Relaxed crystal structures

MgTaO (R-3m), relaxed in r2SCAN:
{"group": "R-3m", "cell": {"a": 2.931, "c": 61.562}, "sites": [["Mg", "3a", 0, 0, 0], ["Mg", "3b", 0, 0, 0.5], ["Mg", "6c", 0, 0, 0.2063], ["Ta", "6c", 0, 0, 0.0829], ["Ta", "6c", 0, 0, 0.3755], ["O", "6c", 0, 0, 0.1469], ["O", "6c", 0, 0, 0.4412]]}

MgTaO (Cm), relaxed in r2SCAN:
{"group": "Cm", "cell": {"a": 5.025, "b": 3.03, "c": 126.151, "beta": 89.67}, "sites": [["Mg", "2a", 0, 0, 0], ["Mg", "2a", 0.6634, 0, 0.0195], ["Mg", "2a", 0.3247, 0, 0.0388], ["Mg", "2a", -0.014, 0, 0.0581], ["Mg", "2a", 0.6472, 0, 0.0773], ["Mg", "2a", 0.3085, 0, 0.0966], ["Mg", "2a", -0.0303, 0, 0.1159], ["Mg", "2a", 0.631, 0, 0.1352], ["Mg", "2a", 0.2922, 0, 0.1544], ["Mg", "2a", -0.0465, 0, 0.1737], ["Mg", "2a", 0.6147, 0, 0.193], ["Mg", "2a", 0.276, 0, 0.2122], ["Mg", "2a", -0.0627, 0, 0.2315], ["Mg", "2a", 0.5985, 0, 0.2508], ["Mg", "2a", 0.2598, 0, 0.27], ["Mg", "2a", -0.0789, 0, 0.2893], ["Mg", "2a", 0.5823, 0, 0.3086], ["Mg", "2a", 0.2436, 0, 0.3278], ["Mg", "2a", -0.0951, 0, 0.3471], ["Mg", "2a", 0.5661, 0, 0.3664], ["Mg", "2a", 0.2274, 0, 0.3857], ["Mg", "2a", -0.1114, 0, 0.4049], ["Mg", "2a", 0.5498, 0, 0.4242], ["Mg", "2a", 0.2111, 0, 0.4435], ["Mg", "2a", -0.1277, 0, 0.4627], ["Mg", "2a", 0.5334, 0, 0.482], ["O", "2a", 0.3324, 0, 0.01], ["O", "2a", -0.0061, 0, 0.0292], ["O", "2a", 0.6552, 0, 0.0485], ["O", "2a", 0.3164, 0, 0.0677], ["O", "2a", -0.0223, 0, 0.087], ["O", "2a", 0.6389, 0, 0.1063], ["O", "2a", 0.3002, 0, 0.1256], ["O", "2a", -0.0385, 0, 0.1448], ["O", "2a", 0.6227, 0, 0.1641], ["O", "2a", 0.284, 0, 0.1834], ["O", "2a", -0.0548, 0, 0.2026], ["O", "2a", 0.6065, 0, 0.2219], ["O", "2a", 0.2677, 0, 0.2412], ["O", "2a", -0.071, 0, 0.2604], ["O", "2a", 0.5903, 0, 0.2797], ["O", "2a", 0.2515, 0, 0.299], ["O", "2a", -0.0872, 0, 0.3182], ["O", "2a", 0.5741, 0, 0.3375], ["O", "2a", 0.2353, 0, 0.3568], ["O", "2a", -0.1034, 0, 0.376], ["O", "2a", 0.5578, 0, 0.3953], ["O", "2a", 0.2191, 0, 0.4146], ["O", "2a", -0.1197, 0, 0.4339], ["O", "2a", 0.5415, 0, 0.4531], ["O", "2a", 0.2028, 0, 0.4724], ["O", "2a", -0.1349, 0, 0.4914], ["Ta", "2a", 0.1961, 0, 0.5035], ["Ta", "2a", 0.6983, 0, 0.5223], ["Ta", "2a", 0.1961, 0, 0.5413], ["Ta", "2a", 0.6907, 0, 0.5604], ["Ta", "2a", 0.1871, 0, 0.5795], ["Ta", "2a", 0.6838, 0, 0.5985], ["Ta", "2a", 0.1806, 0, 0.6176], ["Ta", "2a", 0.6776, 0, 0.6366], ["Ta", "2a", 0.1749, 0, 0.6557], ["Ta", "2a", 0.672, 0, 0.6747], ["Ta", "2a", 0.1694, 0, 0.6938], ["Ta", "2a", 0.6667, 0, 0.7128], ["Ta", "2a", 0.164, 0, 0.7319], ["Ta", "2a", 0.6614, 0, 0.751], ["Ta", "2a", 0.1588, 0, 0.77], ["Ta", "2a", 0.6561, 0, 0.7891], ["Ta", "2a", 0.1534, 0, 0.8081], ["Ta", "2a", 0.6506, 0, 0.8272], ["Ta", "2a", 0.1479, 0, 0.8462], ["Ta", "2a", 0.6453, 0, 0.8653], ["Ta", "2a", 0.1428, 0, 0.8844], ["Ta", "2a", 0.64, 0, 0.9034], ["Ta", "2a", 0.1373, 0, 0.9225], ["Ta", "2a", 0.6344, 0, 0.9416], ["Ta", "2a", 0.1311, 0, 0.9605], ["Ta", "2a", 0.6293, 0, 0.9796]]}

MgTaO (P21/m), relaxed in r2SCAN:
{"group": "P2_1/m", "cell": {"a": 2.94, "b": 4.366, "c": 74.953, "beta": 90.08}, "sites": [["Mg", "2e", 0.2504, 0.25, 0.0098], ["Mg", "2e", 0.7511, 0.75, 0.0295], ["Mg", "2e", 0.2518, 0.25, 0.0492], ["Mg", "2e", 0.7525, 0.75, 0.0689], ["Mg", "2e", 0.2532, 0.25, 0.0885], ["Mg", "2e", 0.754, 0.75, 0.1082], ["Mg", "2e", 0.2547, 0.25, 0.1279], ["Mg", "2e", 0.7554, 0.75, 0.1476], ["Mg", "2e", 0.2561, 0.25, 0.1673], ["Mg", "2e", 0.7569, 0.75, 0.1869], ["Mg", "2e", 0.2576, 0.25, 0.2067], ["Mg", "2e", 0.7583, 0.75, 0.2261], ["Mg", "2e", 0.2622, 0.25, 0.2464], ["O", "2e", 0.2504, 0.75, 0.0098], ["O", "2e", 0.7511, 0.25, 0.0295], ["O", "2e", 0.2518, 0.75, 0.0492], ["O", "2e", 0.7525, 0.25, 0.0689], ["O", "2e", 0.2532, 0.75, 0.0885], ["O", "2e", 0.754, 0.25, 0.1082], ["O", "2e", 0.2547, 0.75, 0.1279], ["O", "2e", 0.7554, 0.25, 0.1476], ["O", "2e", 0.2561, 0.75, 0.1672], ["O", "2e", 0.7569, 0.25, 0.187], ["O", "2e", 0.2576, 0.75, 0.2065], ["O", "2e", 0.7585, 0.25, 0.2264], ["O", "2e", 0.2577, 0.75, 0.2453], ["Ta", "2e", 0.7496, 0.75, 0.2687], ["Ta", "2e", 0.1109, 0.25, 0.2867], ["Ta", "2e", 0.439, 0.75, 0.305], ["Ta", "2e", 0.781, 0.25, 0.3241], ["Ta", "2e", 0.1202, 0.75, 0.3423], ["Ta", "2e", 0.4557, 0.25, 0.3609], ["Ta", "2e", 0.7964, 0.75, 0.3796], ["Ta", "2e", 0.1364, 0.25, 0.3979], ["Ta", "2e", 0.4722, 0.75, 0.4166], ["Ta", "2e", 0.8158, 0.25, 0.4352], ["Ta", "2e", 0.1509, 0.75, 0.4536], ["Ta", "2e", 0.4918, 0.25, 0.4722], ["Ta", "2e", 0.8301, 0.75, 0.4908]]}

MgTaO (P4/nmm), relaxed in r2SCAN:
{"group": "P4/nmm", "origin": 2, "cell": {"a": 3.125, "c": 99.86}, "sites": [["Mg", "2c", 0.25, 0.25, 0.0102], ["Mg", "2c", 0.25, 0.25, -0.0307], ["Mg", "2c", 0.25, 0.25, 0.0512], ["Mg", "2c", 0.25, 0.25, -0.0717], ["Mg", "2c", 0.25, 0.25, 0.0922], ["Mg", "2c", 0.25, 0.25, -0.1126], ["Mg", "2c", 0.25, 0.25, 0.1331], ["Mg", "2c", 0.25, 0.25, -0.1536], ["Mg", "2c", 0.25, 0.25, 0.1741], ["Mg", "2c", 0.25, 0.25, -0.1945], ["Mg", "2c", 0.25, 0.25, 0.215], ["Mg", "2c", 0.25, 0.25, -0.2354], ["Mg", "2c", 0.25, 0.25, 0.2563], ["O", "2c", 0.25, 0.25, -0.0102], ["O", "2c", 0.25, 0.25, 0.0307], ["O", "2c", 0.25, 0.25, -0.0512], ["O", "2c", 0.25, 0.25, 0.0717], ["O", "2c", 0.25, 0.25, -0.0922], ["O", "2c", 0.25, 0.25, 0.1126], ["O", "2c", 0.25, 0.25, -0.1331], ["O", "2c", 0.25, 0.25, 0.1536], ["O", "2c", 0.25, 0.25, -0.1741], ["O", "2c", 0.25, 0.25, 0.1945], ["O", "2c", 0.25, 0.25, -0.215], ["O", "2c", 0.25, 0.25, 0.2356], ["O", "2c", 0.25, 0.25, -0.2558], ["Ta", "2c", 0.25, 0.25, -0.2783], ["Ta", "2c", 0.25, 0.25, 0.2949], ["Ta", "2c", 0.25, 0.25, -0.3123], ["Ta", "2c", 0.25, 0.25, 0.3306], ["Ta", "2c", 0.25, 0.25, -0.3485], ["Ta", "2c", 0.25, 0.25, 0.3661], ["Ta", "2c", 0.25, 0.25, -0.3839], ["Ta", "2c", 0.25, 0.25, 0.4019], ["Ta", "2c", 0.25, 0.25, -0.4197], ["Ta", "2c", 0.25, 0.25, 0.4375], ["Ta", "2c", 0.25, 0.25, -0.4554], ["Ta", "2c", 0.25, 0.25, 0.4732], ["Ta", "2c", 0.25, 0.25, -0.4911]]}

MgTaO (P-3m1), relaxed in r2SCAN:
{"group": "P-3m1", "cell": {"a": 2.933, "c": 10.56}, "sites": [["Ta", "2d", "1/3", "2/3", 0.1198], ["O", "2c", 0, 0, 0.2634], ["Mg", "2d", "1/3", "2/3", 0.6179]]}

MgTaO (C2/m), relaxed in r2SCAN:
{"group": "C2/m", "cell": {"a": 5.027, "b": 3.031, "c": 126.487, "beta": 90.06}, "sites": [["Mg", "2a", 0, 0, 0], ["Mg", "2c", 0, 0, 0.5], ["Mg", "4i", 0.6646, 0, 0.0192], ["Mg", "4i", 0.3292, 0, 0.0384], ["Mg", "4i", 0.9938, 0, 0.0577], ["Mg", "4i", 0.6584, 0, 0.0769], ["Mg", "4i", 0.323, 0, 0.0961], ["Mg", "4i", 0.9875, 0, 0.1153], ["Mg", "4i", 0.6521, 0, 0.1345], ["Mg", "4i", 0.3166, 0, 0.1537], ["Mg", "4i", 0.9811, 0, 0.173], ["Mg", "4i", 0.6456, 0, 0.1922], ["Mg", "4i", 0.3101, 0, 0.2114], ["Mg", "4i", 0.9745, 0, 0.2306], ["O", "4i", 0.3323, 0, 0.0096], ["O", "4i", 0.9969, 0, 0.0288], ["O", "4i", 0.6615, 0, 0.048], ["O", "4i", 0.3261, 0, 0.0673], ["O", "4i", 0.9907, 0, 0.0865], ["O", "4i", 0.6553, 0, 0.1057], ["O", "4i", 0.3198, 0, 0.1249], ["O", "4i", 0.9843, 0, 0.1441], ["O", "4i", 0.6488, 0, 0.1634], ["O", "4i", 0.3134, 0, 0.1826], ["O", "4i", 0.9778, 0, 0.2018], ["O", "4i", 0.6424, 0, 0.221], ["O", "4i", 0.3079, 0, 0.2399], ["Ta", "4i", 0.6408, 0, 0.252], ["Ta", "4i", 0.1466, 0, 0.2708], ["Ta", "4i", 0.648, 0, 0.2898], ["Ta", "4i", 0.1453, 0, 0.3088], ["Ta", "4i", 0.6448, 0, 0.3278], ["Ta", "4i", 0.145, 0, 0.3469], ["Ta", "4i", 0.6455, 0, 0.3658], ["Ta", "4i", 0.1466, 0, 0.3848], ["Ta", "4i", 0.648, 0, 0.4039], ["Ta", "4i", 0.1484, 0, 0.4229], ["Ta", "4i", 0.6489, 0, 0.4419], ["Ta", "4i", 0.1491, 0, 0.4609], ["Ta", "4i", 0.6442, 0, 0.4797]]}

MgTaO (P21/m), relaxed in r2SCAN:
{"group": "P2_1/m", "cell": {"a": 2.937, "b": 4.363, "c": 46.347, "beta": 91.47}, "sites": [["Mg", "2e", 0.1492, 0.25, 0.2604], ["Mg", "2e", 0.1786, 0.25, 0.3247], ["Mg", "2e", 0.2045, 0.25, 0.3885], ["Mg", "2e", 0.2305, 0.25, 0.4522], ["Mg", "2e", 0.2565, 0.25, 0.5159], ["Mg", "2e", 0.2825, 0.25, 0.5796], ["Mg", "2e", 0.3084, 0.25, 0.6432], ["Mg", "2e", 0.3342, 0.25, 0.7067], ["Ta", "2e", 0.0675, 0.25, 0.8345], ["Ta", "2e", 0.173, 0.25, 0.0152], ["Ta", "2e", 0.2736, 0.25, 0.1952], ["Ta", "2e", 0.3526, 0.25, 0.7756], ["Ta", "2e", 0.4708, 0.25, 0.9551], ["Ta", "2e", 0.5788, 0.25, 0.1346], ["Ta", "2e", 0.773, 0.25, 0.8948], ["Ta", "2e", 0.8763, 0.25, 0.0751], ["O", "2e", 0.6654, 0.25, 0.2928], ["O", "2e", 0.6916, 0.25, 0.3567], ["O", "2e", 0.7175, 0.25, 0.4204], ["O", "2e", 0.7435, 0.25, 0.4841], ["O", "2e", 0.7695, 0.25, 0.5478], ["O", "2e", 0.7954, 0.25, 0.6114], ["O", "2e", 0.8214, 0.25, 0.675], ["O", "2e", 0.8454, 0.25, 0.7377]]}

MgTaO (Cm), no spin, relaxed in r2SCAN:
{"group": "Cm", "cell": {"a": 5.034, "b": 3.036, "c": 49.225, "beta": 93.18}, "sites": [["Mg", "2a", 0, 0, 0], ["Mg", "2a", 0.6925, 0, 0.05], ["Mg", "2a", 0.3831, 0, 0.0994], ["Mg", "2a", 0.0737, 0, 0.1489], ["Mg", "2a", 0.7643, 0, 0.1983], ["Mg", "2a", 0.4549, 0, 0.2477], ["Mg", "2a", 0.1454, 0, 0.2971], ["Mg", "2a", 0.836, 0, 0.3466], ["Mg", "2a", 0.5265, 0, 0.396], ["Mg", "2a", 0.2163, 0, 0.4455], ["O", "2a", 0.3476, 0, 0.0249], ["O", "2a", 0.0384, 0, 0.0743], ["O", "2a", 0.729, 0, 0.1237], ["O", "2a", 0.4196, 0, 0.1731], ["O", "2a", 0.1102, 0, 0.2226], ["O", "2a", 0.8007, 0, 0.272], ["O", "2a", 0.4913, 0, 0.3214], ["O", "2a", 0.1819, 0, 0.3709], ["O", "2a", 0.8725, 0, 0.4203], ["O", "2a", 0.5653, 0, 0.4678], ["Ta", "2a", 0.5871, 0, 0.5068], ["Ta", "2a", 0.1147, 0, 0.5585], ["Ta", "2a", 0.6408, 0, 0.6068], ["Ta", "2a", 0.167, 0, 0.6556], ["Ta", "2a", 0.6932, 0, 0.7043], ["Ta", "2a", 0.2187, 0, 0.7531], ["Ta", "2a", 0.7447, 0, 0.8019], ["Ta", "2a", 0.271, 0, 0.8507], ["Ta", "2a", 0.797, 0, 0.8994], ["Ta", "2a", 0.3245, 0, 0.948]]}
